Relaxed structures from a DFT study of one Ru atom on free-standing pristine monolayer 1T-PtS2

They can include metastable forms and reference structures, such as a clean host or a free molecule. Learned potentials proposed many of the starting structures, and made any amorphous part.

A slab (16 Pt, 1 Ru and 32 S atoms), relaxed in r2SCAN+rVV10:
49
Lattice="14.0943 0 0 -7.0471 12.206 0 0 0 16" pbc="T T F"
S 11.26 2.653 6.121
S 7.873 2.563 6.305
S 6.124 5.619 6.346
S 9.645 5.632 6.305
S 0.928 2.525 6.36
S 4.366 2.547 6.37
S -0.878 5.585 6.352
S 2.62 5.603 6.381
S 0.876 8.649 6.375
S -2.646 8.653 6.369
S 4.386 8.661 6.381
S 7.905 8.677 6.37
S -4.407 11.699 6.429
S -0.889 11.696 6.369
S 2.653 11.699 6.353
S 6.205 11.665 6.36
Pt 13.063 1.612 7.317
Pt 9.656 1.565 7.54
Pt 11.4 4.587 7.54
Pt 6.154 1.536 7.595
Pt 0.88 4.559 7.622
Pt 4.384 4.585 7.612
Pt 7.893 4.597 7.558
Pt -0.886 7.621 7.611
Pt 2.631 7.635 7.627
Pt 6.149 7.642 7.612
Pt 9.675 7.634 7.595
Pt -2.634 10.675 7.64
Pt 0.885 10.688 7.612
Pt 4.42 10.69 7.623
Pt 2.643 1.512 7.68
Pt -6.155 10.687 7.68
S 7.935 0.531 8.839
S 11.529 0.583 8.788
S -0.907 3.455 8.788
S 6.159 3.573 8.836
S 9.657 3.579 8.791
S -2.659 6.594 8.839
S 7.913 6.611 8.836
S 4.453 0.503 8.898
S 2.631 3.564 8.891
S 0.865 6.605 8.87
S 4.397 6.616 8.869
S -4.375 9.623 8.898
S -0.866 9.654 8.867
S 2.641 9.68 8.871
S 6.157 9.671 8.891
S 1.174 0.339 9.183
Ru -0.64 1.387 9.879

A slab (16 Pt, 1 Ru and 32 S atoms), relaxed in r2SCAN+rVV10:
49
Lattice="14.0943 0 0 -7.0471 12.206 0 0 0 16" pbc="T T F"
S 0.939 2.538 6.113
S 11.389 2.537 6.113
S 6.164 11.588 6.113
S 4.416 2.501 6.181
S 7.912 2.501 6.181
S -0.883 5.539 6.201
S 2.644 5.567 6.183
S 6.164 5.554 6.175
S 9.684 5.566 6.182
S -2.643 8.607 6.205
S 0.877 8.607 6.205
S 4.394 8.595 6.182
S 7.935 8.595 6.181
S -4.42 11.665 6.201
S -0.883 11.655 6.205
S 2.654 11.665 6.202
Pt 13.211 1.486 7.197
Pt 2.638 1.505 7.432
Pt 6.164 1.487 7.444
Pt 9.69 1.505 7.432
Pt 0.894 4.525 7.433
Pt 4.404 4.538 7.423
Pt 7.924 4.538 7.422
Pt 11.434 4.525 7.432
Pt -0.883 7.582 7.45
Pt 2.641 7.588 7.444
Pt 6.164 7.587 7.423
Pt 9.687 7.588 7.443
Pt -2.651 10.644 7.45
Pt 0.885 10.644 7.45
Pt 4.421 10.633 7.433
Pt 7.908 10.632 7.432
S 0.829 0.497 8.713
S 4.394 0.476 8.694
S 7.935 0.477 8.694
S 11.499 0.497 8.713
S -0.883 3.462 8.712
S 2.646 3.523 8.685
S 6.164 3.528 8.677
S 9.682 3.523 8.685
S -2.648 6.561 8.694
S 0.881 6.561 8.695
S 4.409 6.567 8.677
S 7.919 6.567 8.676
S -4.418 9.626 8.694
S -0.883 9.623 8.693
S 2.652 9.626 8.694
S 6.164 9.617 8.685
Ru 13.212 1.485 9.887

A slab (16 Pt, 1 Ru and 32 S atoms), relaxed in r2SCAN+rVV10:
49
Lattice="14.0943 0 0 -7.0471 12.206 0 0 0 16" pbc="T T F"
S 0.783 2.558 6.114
S 4.426 2.558 6.114
S -4.442 11.608 6.114
S 7.905 2.522 6.181
S 11.399 2.522 6.181
S -0.923 5.587 6.183
S 2.604 5.56 6.203
S 6.132 5.587 6.183
S 9.652 5.574 6.175
S -2.672 8.616 6.182
S 0.845 8.627 6.206
S 4.364 8.627 6.206
S 7.881 8.616 6.182
S -0.932 11.685 6.201
S 2.605 11.676 6.205
S 6.142 11.685 6.202
Pt 2.605 1.506 7.197
Pt 6.126 1.526 7.431
Pt 9.652 1.507 7.444
Pt 13.178 1.526 7.432
Pt 0.828 4.545 7.434
Pt 4.381 4.545 7.434
Pt 7.892 4.559 7.423
Pt 11.412 4.559 7.423
Pt -0.92 7.608 7.444
Pt 6.129 7.609 7.444
Pt 9.652 7.608 7.423
Pt -2.699 10.653 7.432
Pt 7.908 10.653 7.433
Pt 2.605 7.602 7.451
Pt 0.837 10.664 7.45
Pt 4.373 10.664 7.45
S 0.893 0.517 8.713
S 4.317 0.517 8.712
S 7.881 0.497 8.694
S 11.422 0.497 8.695
S -0.925 3.543 8.686
S 2.605 3.483 8.713
S 6.134 3.543 8.685
S 9.652 3.549 8.677
S -2.688 6.588 8.677
S 0.84 6.581 8.696
S 4.369 6.581 8.696
S 7.897 6.588 8.677
S -4.442 9.637 8.686
S -0.93 9.647 8.695
S 2.605 9.644 8.694
S 6.139 9.647 8.695
Ru 2.606 1.507 9.886

A slab (16 Pt, 1 Ru and 32 S atoms), relaxed in r2SCAN+rVV10:
49
Lattice="14.0943 0 0 -7.0471 12.206 0 0 0 16" pbc="T T F"
Pt 7.497 10.42 6.364
S 8.015 8.225 6.609
S 5.857 11.979 6.623
S 6.165 5.559 6.949
S 4.436 8.667 6.905
S 4.39 2.536 7.001
S 7.921 2.539 6.98
S 0.897 2.566 7.02
S 11.462 2.599 7.003
S -0.866 5.604 7.042
S 2.65 5.6 6.993
S 9.744 5.568 6.997
S -2.618 8.652 7.008
S 0.888 8.653 6.99
S -4.513 11.642 7.027
S -0.896 11.693 6.999
S 2.611 11.716 6.95
Pt 6.213 7.638 8.134
Pt 4.433 10.718 8.138
Pt -0.869 1.537 8.224
Pt 6.159 1.523 8.24
Pt 9.693 1.538 8.218
Pt 4.417 4.583 8.233
Pt 7.939 4.574 8.215
Pt -4.391 7.631 8.209
Pt 2.678 7.652 8.207
Pt 0.889 10.691 8.232
Pt 2.615 1.539 8.295
Pt -2.62 4.591 8.296
Pt 0.903 4.595 8.272
Pt -0.858 7.644 8.267
Pt -2.653 10.655 8.282
Ru -6.042 10.783 8.789
S 11.462 0.502 9.437
S 7.929 6.626 9.429
S 4.457 6.661 9.442
S 2.707 9.688 9.442
S 6.168 9.667 9.442
S 4.395 0.503 9.508
S 7.939 0.519 9.471
S -0.844 3.554 9.541
S 2.672 3.586 9.513
S 6.18 3.568 9.472
S 9.687 3.56 9.494
S 0.928 6.645 9.5
S -2.634 6.654 9.534
S -0.854 9.68 9.506
S 0.879 0.619 9.636
S -4.341 9.619 9.6

A slab (16 Pt, 1 Ru and 32 S atoms), relaxed in r2SCAN+rVV10:
49
Lattice="14.0943 0 0 -7.0471 12.206 0 0 0 16" pbc="T T F"
S 6.082 5.321 6.3
S 9.77 5.321 6.3
S 7.926 8.407 6.293
S 7.926 2.332 6.466
S 4.317 2.451 6.626
S 11.535 2.451 6.626
S -0.862 5.65 6.601
S 2.62 5.65 6.601
S 0.879 8.685 6.661
S -2.696 8.765 6.663
S 4.453 8.765 6.663
S -0.932 11.613 6.678
S 2.69 11.613 6.679
S 0.879 2.617 6.771
S -4.479 11.784 6.845
S 6.237 11.784 6.846
Pt 6.187 7.412 7.507
Pt 9.665 7.412 7.507
Pt 7.926 4.442 7.58
Pt 6.152 1.483 7.829
Pt 9.7 1.483 7.829
Pt 4.397 4.564 7.775
Pt 11.455 4.564 7.775
Pt 0.879 4.692 7.919
Pt -0.919 7.686 7.861
Pt 2.677 7.686 7.861
Pt 0.879 10.672 7.929
Pt -2.721 10.74 8.039
Pt 4.479 10.74 8.039
Pt -0.849 1.65 8.094
Pt 2.607 1.65 8.094
Ru -6.168 11.582 8.505
Pt 7.926 9.035 8.573
S 7.926 6.473 8.811
S 6.199 3.558 8.966
S 9.653 3.558 8.966
S -2.751 6.618 8.968
S 4.509 6.618 8.968
S 7.926 0.534 9.102
S 0.879 6.715 9.119
S 4.444 0.617 9.247
S 11.408 0.617 9.247
S -0.931 3.75 9.191
S 2.689 3.75 9.191
S -0.91 9.67 9.184
S 2.668 9.67 9.184
S -4.5 10.296 9.597
S 6.258 10.296 9.597
S 0.879 1.207 9.707

A slab (16 Pt, 1 Ru and 32 S atoms), relaxed in r2SCAN+rVV10:
49
Lattice="14.0943 0 0 -7.0471 12.206 0 0 0 16" pbc="T T F"
S -4.144 11.811 6.2
S 0.814 2.509 6.617
S 4.426 2.611 6.575
S 0.876 8.638 6.647
S -0.885 11.718 6.569
S 2.694 11.726 6.645
S 7.944 2.618 6.656
S 11.462 2.552 6.687
S -0.894 5.599 6.681
S 2.626 5.601 6.66
S 6.178 5.695 6.726
S 9.663 5.68 6.737
S -2.681 8.628 6.685
S 6.231 11.647 6.72
S 4.408 8.674 6.764
S 7.94 8.784 6.836
Ru -5.788 11.038 7.428
Pt 2.628 1.469 7.734
Pt 6.163 1.555 7.837
Pt -2.667 10.708 7.828
Pt 0.875 10.705 7.843
Pt 13.197 1.477 7.938
Pt 9.687 1.552 7.91
Pt 0.861 4.549 7.893
Pt -2.651 4.589 7.933
Pt 4.386 4.58 7.899
Pt -0.892 7.636 7.914
Pt 2.617 7.626 7.933
Pt 7.919 4.629 7.963
Pt -4.408 7.69 8.035
Pt 4.384 10.686 8.015
Pt 6.141 7.707 8.058
S 4.379 0.532 9.031
S 7.901 0.525 9.099
S 2.623 3.463 9.082
S 6.147 3.555 9.142
S -0.878 9.709 9.113
S 0.888 0.313 9.168
S 11.424 0.527 9.201
S -0.888 3.545 9.164
S 9.678 3.577 9.181
S -2.62 6.602 9.201
S 0.861 6.591 9.156
S 4.359 6.573 9.194
S 2.522 9.666 9.183
S 7.919 6.66 9.28
S -4.062 9.602 9.48
S 5.698 9.517 9.614
Pt 7.819 10.174 9.8

A slab (16 Pt, 1 Ru and 32 S atoms), relaxed in r2SCAN+rVV10:
49
Lattice="14.0943 0 0 -7.0471 12.206 0 0 0 16" pbc="T T F"
Ru 7.679 10.823 6.121
S 5.866 11.871 6.818
S 0.881 2.54 7.109
S 4.397 2.531 7.129
S 7.904 2.557 7.132
S 11.414 2.587 7.101
S 2.642 5.595 7.131
S 6.173 5.606 7.129
S 4.408 8.647 7.109
S 2.585 11.708 7.101
S -0.875 5.6 7.163
S 9.697 5.617 7.161
S -2.619 8.632 7.209
S 0.879 8.638 7.163
S 7.945 8.755 7.212
S -4.491 11.628 7.211
S -0.898 11.68 7.16
Pt 13.193 1.524 8.32
Pt 4.396 10.699 8.32
Pt 2.618 1.521 8.378
Pt 6.153 1.523 8.388
Pt 9.672 1.536 8.36
Pt -2.637 4.577 8.404
Pt 0.889 4.569 8.388
Pt 4.407 4.576 8.373
Pt 7.924 4.59 8.388
Pt -0.855 7.614 8.441
Pt 2.654 7.626 8.388
Pt 6.158 7.652 8.378
Pt 0.884 10.675 8.404
Pt -4.362 7.624 8.46
Pt -2.617 10.646 8.46
Pt -6.025 10.598 8.683
S 0.833 0.545 9.64
S 4.386 0.511 9.648
S 7.927 0.515 9.63
S 11.445 0.512 9.571
S -0.867 3.535 9.63
S 2.652 3.55 9.619
S 6.162 3.562 9.625
S 9.684 3.558 9.63
S 4.418 6.608 9.619
S 7.916 6.626 9.648
S 2.672 9.664 9.63
S 6.11 9.686 9.64
S -2.606 6.579 9.695
S 0.915 6.593 9.654
S -0.834 9.648 9.695
S -4.222 9.558 9.879

A slab (16 Pt, 1 Ru and 32 S atoms, net moment 2 μB), relaxed in r2SCAN+rVV10:
49
Lattice="14.0943 0 0 -7.0471 12.206 0 0 0 16" pbc="T T F"
S -4.506 11.156 6.37
S 6.251 11.158 6.37
Ru 0.873 0.461 6.699
S 0.878 2.728 6.731
S 7.919 8.281 6.714
S -2.63 8.571 6.838
S 4.374 8.571 6.838
S -0.905 11.732 6.777
S 2.651 11.732 6.776
S 7.921 2.545 6.851
S 4.404 2.661 6.87
S 11.439 2.662 6.87
S 6.132 5.519 6.878
S 9.705 5.519 6.877
S 0.872 8.658 6.879
S -0.862 5.628 7.011
S 2.603 5.626 7.012
Pt 7.919 10.294 7.827
Pt -2.706 10.691 7.974
Pt 0.873 10.732 8.048
Pt 4.451 10.691 7.974
Pt 6.141 1.542 8.069
Pt 9.7 1.542 8.069
Pt 7.919 4.54 8.124
Pt 6.14 7.552 8.094
Pt 9.698 7.552 8.094
Pt -0.905 1.798 8.159
Pt 2.655 1.795 8.156
Pt -2.647 4.614 8.212
Pt 4.39 4.612 8.212
Pt -0.886 7.688 8.185
Pt 2.63 7.687 8.185
Pt 0.869 4.699 8.375
S 0.875 0.523 8.966
S 4.303 0.525 9.206
S 11.54 0.526 9.204
S 7.921 0.528 9.3
S -4.416 9.629 9.261
S 6.16 9.629 9.262
S -0.93 9.793 9.313
S 2.675 9.793 9.313
S 6.162 3.535 9.386
S 9.677 3.535 9.386
S 7.919 6.574 9.366
S -2.652 6.686 9.452
S 0.872 6.737 9.483
S 4.395 6.684 9.452
S -0.93 3.781 9.63
S 2.67 3.779 9.629

A slab (16 Pt and 32 S atoms), relaxed in r2SCAN+rVV10:
48
Lattice="14.0943 0 0 -7.0471 12.206 0 0 0 16" pbc="T T F"
S 7.919 8.394 6.548
S -4.204 11.816 6.545
S 5.946 11.817 6.544
S 0.871 2.518 6.655
S 4.378 2.525 6.677
S 7.918 2.541 6.678
S 11.458 2.524 6.677
S -0.899 5.586 6.66
S 2.641 5.586 6.66
S 6.162 5.615 6.68
S 9.674 5.614 6.679
S -2.673 8.653 6.656
S 0.871 8.651 6.658
S 4.416 8.653 6.656
S -0.913 11.689 6.675
S 2.656 11.689 6.675
Pt 2.615 1.486 7.906
Pt 6.147 1.518 7.922
Pt 9.689 1.518 7.922
Pt 13.222 1.485 7.905
Pt 0.871 4.566 7.898
Pt 4.395 4.574 7.918
Pt 7.918 4.584 7.923
Pt 11.442 4.574 7.918
Pt -0.897 7.629 7.898
Pt 2.64 7.63 7.898
Pt 6.179 7.66 7.911
Pt 9.658 7.659 7.91
Pt -2.694 10.68 7.905
Pt 0.871 10.678 7.914
Pt 4.436 10.68 7.905
S 0.871 6.609 9.137
S 4.38 0.497 9.172
S 7.918 0.505 9.163
S 11.457 0.496 9.173
S -0.877 3.554 9.168
S 2.619 3.554 9.168
S 6.156 3.557 9.166
S 9.68 3.557 9.166
S -2.646 6.62 9.169
S 4.389 6.62 9.169
S 7.918 6.625 9.178
S -0.898 9.651 9.166
S 2.641 9.651 9.165
S 0.87 0.698 9.359
S -4.238 9.563 9.362
S 5.981 9.563 9.363
Pt 7.919 10.673 9.456
